Relaxed point defects in ZnAgGaSe3 (C2221)

Each is one defect in a periodic cell, named by the atoms that it adds and removes. Nearby atoms may have rearranged, and its site needn't be the most stable one. Unless it was free, the lattice is the bulk crystal's, which may come from another functional.

One Ag vacancy (Ag11Ga12Se36Zn12), relaxed in r2SCAN+rVV10:
71
Lattice="0 0 -11.5322 8.3293 8.9008 0 16.6586 0 -11.5322" pbc="T T T"
Se 16.48 1.529 -21.809
Se 19.49 4.368 -21.748
Se 22.295 7.454 -21.621
Ag 18.114 5.934 -20.18
Se 13.824 1.552 -18.875
Se 16.658 4.276 -18.77
Se 19.517 7.495 -18.636
Ga 9.746 0 -17.298
Ag 15.211 0 -17.298
Ga 18.038 2.944 -17.297
Zn 12.555 2.961 -17.303
Ag 15.21 5.894 -17.31
Zn 20.884 5.94 -17.294
Se 11.187 1.406 -15.961
Se 19.499 4.364 -15.993
Se 16.66 7.547 -15.873
Se 16.669 1.604 -15.83
Se 13.828 4.358 -15.718
Se 22.153 7.349 -15.722
Zn 12.517 0.052 -14.356
Ga 15.242 2.921 -14.365
Ag 9.785 2.967 -14.417
Zn 12.436 5.93 -14.422
Ag 18.136 5.942 -14.428
Ga 15.268 8.898 -14.421
Se 13.825 7.487 -13.094
Se 8.321 1.349 -12.971
Se 13.965 1.447 -12.976
Se 16.681 4.315 -12.994
Se 19.505 7.493 -12.852
Se 11.161 4.533 -12.849
Zn 12.587 2.921 -11.59
Ga 9.673 5.969 -11.568
Zn 4.193 0 -11.532
Ga 9.73 0 -11.532
Ga 18.002 2.932 -11.497
Ag 6.878 3.002 -11.527
Ag 15.207 5.899 -11.538
Zn 20.916 5.98 -11.474
Se 11.175 1.408 -10.212
Se 11.142 7.353 -10.208
Se 8.352 4.586 -10.07
Se 16.65 7.552 -10.094
Se 5.495 1.414 -9.971
Se 13.809 4.362 -9.973
Ag 1.352 0.098 -8.759
Ga 15.297 2.908 -8.712
Zn 12.437 5.934 -8.671
Ga 6.913 5.98 -8.7
Zn 20.846 8.849 -8.709
Ga 6.938 0.003 -8.643
Zn 4.107 2.971 -8.642
Ag 9.807 2.959 -8.637
Se 5.498 4.543 -7.346
Se 13.82 7.483 -7.322
Se 8.331 1.354 -7.191
Se 8.34 7.297 -7.234
Se 2.809 1.532 -7.113
Se 11.17 4.536 -7.072
Zn 4.195 0 -5.766
Ag 6.88 3.007 -5.754
Ga 9.709 5.957 -5.767
Se 11.138 7.369 -4.419
Se 8.329 4.625 -4.295
Se 5.491 1.418 -4.21
Zn 4.107 2.967 -2.861
Ga 6.968 5.992 -2.82
Ag 9.682 8.803 -2.773
Se 5.479 4.539 -1.559
Se 2.813 1.548 -1.324
Se 8.151 7.371 -1.256
